Relaxed structures: P42/mnm RuO2(100) on Cmcm CaAg(010)

7 cells of RuO2(100) on 5 of CaAg(010), with [02-1] along [201]; the film is strained by −0.9% and −3.1% in the plane and +2.7% along its normal. The learned potential PET-MAD placed the film on the substrate, for up to three pairs of terminations. DFT then relaxed up to 6 Å on each side of the interface, with the rest of the substrate held and the rest of the film rigid, and the same atoms of each slab alone.

The interface (30 Ag, 30 Ca, 84 O and 42 Ru atoms), relaxed in r2SCAN+rVV10:
186
Lattice="-7.9589 4.6953 0 -3.9794 -9.3906 0 0 0 43.2" pbc="T T F"
Ca -3.978 -8.216 6.839
Ca -7.957 -3.52 6.839
Ca -3.978 -3.52 6.839
Ca -7.957 1.175 6.839
Ca -3.978 1.175 6.839
Ag -5.971 -5.868 7.613
Ag -9.95 -1.173 7.613
Ag -5.971 -1.173 7.613
Ag -1.992 -1.173 7.613
Ag -5.971 3.523 7.613
Ag -9.948 -3.521 9.232
Ag -5.969 -3.521 9.232
Ag -1.99 -3.521 9.232
Ag -5.969 1.174 9.232
Ag -1.99 1.174 9.232
Ca -7.962 -5.87 9.995
Ca -3.983 -5.87 9.995
Ca -7.962 -1.174 9.995
Ca -3.983 -1.174 9.995
Ca -7.962 3.521 9.995
Ca -9.949 -3.522 12.402
Ca -5.969 -3.522 12.402
Ca -1.99 -3.522 12.402
Ca -5.969 1.174 12.402
Ca -1.99 1.174 12.402
Ag -7.959 -5.869 13.178
Ag -3.979 -5.869 13.178
Ag -7.959 -1.174 13.178
Ag -3.979 -1.174 13.178
Ag -7.959 3.522 13.178
Ag -3.979 -8.217 14.826
Ag -7.959 -3.522 14.826
Ag -3.979 -3.522 14.826
Ag -7.959 1.174 14.826
Ag -3.979 1.174 14.826
Ca -5.969 -5.869 15.602
Ca -9.949 -1.174 15.602
Ca -5.969 -1.174 15.602
Ca -1.99 -1.174 15.602
Ca -5.969 3.521 15.602
Ca -7.893 -3.619 17.95
Ca -7.953 1.216 17.903
Ca -3.935 -8.131 18.012
Ca -4.113 1.141 18.085
Ca -3.925 -3.53 18.155
Ag -5.973 -5.832 18.786
Ag -9.587 -1.163 18.82
Ag -1.771 -1.142 18.829
Ag -6.138 3.511 18.796
Ag -6.268 -1.176 18.874
Ag -6.086 -8.145 20.241
Ag -9.719 -3.554 20.264
Ag -1.656 -3.468 20.41
Ag -6.092 -3.597 20.468
Ag -6.361 1.218 20.468
Ca -3.708 -6.109 21.201
Ca -3.954 -1.276 21.152
Ca -8.082 -5.966 21.412
Ca -7.932 -1.126 21.98
Ca -0.439 -0.504 22.096
O -5.694 -1.803 22.478
O -6.111 3.531 22.469
O -4.541 -7.668 22.669
O -7.286 -4.405 22.754
O -10.106 -1.028 22.758
O -2.682 -0.493 22.771
O -7.71 0.94 22.813
Ru -8.882 -4.982 23.945
Ru -9.332 0.452 23.941
Ru -2.037 1.073 23.94
Ru -3.737 -6.265 24.017
Ru -6.46 -2.955 23.956
Ru -4.421 -0.995 23.957
Ru -6.928 2.457 23.958
O -3.77 0.683 24.744
O -8.755 2.133 24.74
O -5.46 -6.64 24.823
O -10.57 -5.264 24.85
O -3.152 -4.589 24.782
O -8.222 -3.327 24.759
O -6.052 -1.315 24.901
O -8.009 -5.991 25.312
O -10.807 -2.654 25.268
O -3.429 -1.954 25.27
O -8.585 -0.609 25.299
O -1.198 0.088 25.309
O -5.753 -4 25.367
O -6.335 1.339 25.369
Ru -6.322 -5.632 26.226
Ru -11.437 -4.251 26.236
Ru -4.022 -3.602 26.196
Ru -9.128 -2.296 26.187
Ru -1.727 -1.592 26.166
Ru -4.606 1.717 26.191
Ru -6.913 -0.27 26.265
O -6.87 -7.333 27.088
O -4.572 -5.288 27.089
O -9.692 -3.951 27.094
O -2.29 -3.271 27.068
O -7.445 -1.96 27.13
O -5.16 0.069 27.113
O -7.992 3.446 27.105
O -4.31 -7.956 27.637
O -7.143 -4.632 27.646
O -4.862 -2.614 27.635
O -9.986 -1.275 27.605
O -2.593 -0.613 27.61
O -7.724 0.757 27.647
O -5.434 2.748 27.619
Ru -3.737 -6.304 28.514
Ru -8.857 -4.972 28.516
Ru -6.579 -2.964 28.526
Ru -4.303 -0.951 28.513
Ru -9.434 0.401 28.512
Ru -2.04 1.063 28.515
Ru -7.148 2.417 28.519
O -5.46 -6.648 29.398
O -10.576 -5.307 29.398
O -3.186 -4.636 29.398
O -8.302 -3.294 29.398
O -6.028 -1.282 29.398
O -3.754 0.73 29.398
O -8.871 2.072 29.398
O -8.015 -5.974 29.914
O -5.741 -3.962 29.914
O -10.858 -2.62 29.914
O -3.467 -1.949 29.914
O -8.584 -0.608 29.914
O -1.194 0.063 29.914
O -6.31 1.404 29.914
Ru -6.309 -5.633 30.805
Ru -11.425 -4.292 30.805
Ru -4.035 -3.621 30.805
Ru -9.151 -2.279 30.805
Ru -1.761 -1.609 30.805
Ru -6.877 -0.267 30.805
Ru -4.603 1.745 30.805
O -6.864 -7.305 31.674
O -4.59 -5.292 31.674
O -9.706 -3.951 31.674
O -2.316 -3.28 31.674
O -7.432 -1.939 31.674
O -5.158 0.074 31.674
O -8.001 3.427 31.674
O -4.304 -7.973 32.23
O -7.146 -4.619 32.23
O -4.872 -2.607 32.23
O -9.989 -1.265 32.23
O -2.598 -0.595 32.23
O -7.715 0.747 32.23
O -5.441 2.759 32.23
Ru -3.755 -6.294 33.106
Ru -8.871 -4.953 33.106
Ru -6.598 -2.94 33.106
Ru -4.324 -0.928 33.106
Ru -9.44 0.413 33.106
Ru -2.05 1.084 33.106
Ru -7.166 2.426 33.106
O -5.481 -6.626 33.98
O -10.597 -5.285 33.98
O -3.207 -4.614 33.98
O -8.323 -3.272 33.98
O -6.049 -1.26 33.98
O -3.775 0.752 33.98
O -8.892 2.094 33.98
O -8.055 -5.939 34.564
O -5.781 -3.927 34.564
O -10.898 -2.585 34.564
O -3.507 -1.914 34.564
O -8.624 -0.573 34.564
O -1.233 0.098 34.564
O -6.35 1.439 34.564
Ru -6.264 -5.684 35.405
Ru -11.38 -4.343 35.405
Ru -3.99 -3.672 35.405
Ru -9.107 -2.33 35.405
Ru -1.716 -1.66 35.405
Ru -6.832 -0.318 35.405
Ru -4.559 1.694 35.405
O -7.01 -7.132 36.35
O -4.737 -5.12 36.35
O -9.853 -3.778 36.35
O -2.463 -3.108 36.35
O -7.579 -1.766 36.35
O -5.305 0.246 36.35
O -8.148 3.6 36.35

The strained slab of P42/mnm RuO2(100) alone (84 O and 42 Ru atoms), relaxed in r2SCAN+rVV10:
126
Lattice="-7.9589 4.6953 0 -3.9794 -9.3906 0 0 0 26.88" pbc="T T F"
O -4.453 -7.791 6.728
O -7.296 -4.437 6.728
O -5.022 -2.425 6.728
O -10.138 -1.083 6.728
O -2.748 -0.412 6.728
O -7.864 0.929 6.728
O -5.59 2.941 6.728
Ru -3.685 -6.367 7.701
Ru -8.802 -5.025 7.701
Ru -6.528 -3.013 7.701
Ru -4.254 -1.001 7.701
Ru -9.37 0.341 7.701
Ru -1.98 1.011 7.701
Ru -7.096 2.353 7.701
O -5.474 -6.619 8.535
O -10.591 -5.277 8.535
O -3.201 -4.606 8.535
O -8.317 -3.265 8.535
O -6.043 -1.253 8.535
O -3.769 0.76 8.535
O -8.886 2.101 8.535
O -8.018 -5.969 9.124
O -5.744 -3.957 9.124
O -10.861 -2.615 9.124
O -3.47 -1.945 9.124
O -8.586 -0.603 9.124
O -1.196 0.068 9.124
O -6.312 1.409 9.124
Ru -6.292 -5.641 9.996
Ru -11.408 -4.299 9.996
Ru -4.018 -3.628 9.996
Ru -9.134 -2.287 9.996
Ru -1.744 -1.616 9.996
Ru -6.86 -0.275 9.996
Ru -4.586 1.738 9.996
O -6.833 -7.33 10.865
O -4.559 -5.317 10.865
O -9.675 -3.976 10.865
O -2.285 -3.305 10.865
O -7.401 -1.964 10.865
O -5.127 0.049 10.865
O -7.97 3.402 10.865
O -4.273 -8.001 11.422
O -7.115 -4.647 11.422
O -4.841 -2.635 11.422
O -9.958 -1.294 11.422
O -2.567 -0.623 11.422
O -7.684 0.719 11.422
O -5.41 2.731 11.422
Ru -3.717 -6.329 12.298
Ru -8.833 -4.987 12.298
Ru -6.559 -2.975 12.298
Ru -4.285 -0.963 12.298
Ru -9.402 0.379 12.298
Ru -2.011 1.05 12.298
Ru -7.128 2.391 12.298
O -5.439 -6.664 13.18
O -10.556 -5.323 13.18
O -3.165 -4.652 13.18
O -8.282 -3.311 13.18
O -6.008 -1.298 13.18
O -3.734 0.714 13.18
O -8.85 2.056 13.18
O -7.995 -5.99 13.696
O -5.721 -3.978 13.696
O -10.837 -2.636 13.696
O -3.447 -1.966 13.696
O -8.563 -0.624 13.696
O -1.173 0.047 13.696
O -6.289 1.388 13.696
Ru -6.288 -5.649 14.587
Ru -11.405 -4.308 14.587
Ru -4.014 -3.637 14.587
Ru -9.131 -2.295 14.587
Ru -1.74 -1.625 14.587
Ru -6.857 -0.283 14.587
Ru -4.583 1.729 14.587
O -6.843 -7.321 15.456
O -4.569 -5.308 15.456
O -9.686 -3.967 15.456
O -2.295 -3.296 15.456
O -7.412 -1.955 15.456
O -5.138 0.058 15.456
O -7.98 3.411 15.456
O -4.283 -7.989 16.012
O -7.126 -4.635 16.012
O -4.852 -2.623 16.012
O -9.968 -1.281 16.012
O -2.578 -0.611 16.012
O -7.694 0.731 16.012
O -5.42 2.743 16.012
Ru -3.734 -6.31 16.889
Ru -8.851 -4.969 16.889
Ru -6.577 -2.957 16.889
Ru -4.303 -0.944 16.889
Ru -9.419 0.397 16.889
Ru -2.029 1.068 16.889
Ru -7.145 2.41 16.889
O -5.46 -6.642 17.762
O -10.576 -5.301 17.762
O -3.186 -4.63 17.762
O -8.302 -3.288 17.762
O -6.028 -1.276 17.762
O -3.754 0.736 17.762
O -8.871 2.078 17.762
O -8.035 -5.955 18.346
O -5.761 -3.943 18.346
O -10.877 -2.601 18.346
O -3.487 -1.931 18.346
O -8.603 -0.589 18.346
O -1.213 0.082 18.346
O -6.329 1.423 18.346
Ru -6.244 -5.7 19.187
Ru -11.36 -4.359 19.187
Ru -3.97 -3.688 19.187
Ru -9.086 -2.347 19.187
Ru -1.696 -1.676 19.187
Ru -6.812 -0.334 19.187
Ru -4.538 1.678 19.187
O -6.99 -7.148 20.133
O -4.716 -5.136 20.133
O -9.832 -3.794 20.133
O -2.442 -3.124 20.133
O -7.558 -1.782 20.133
O -5.284 0.23 20.133
O -8.127 3.584 20.133
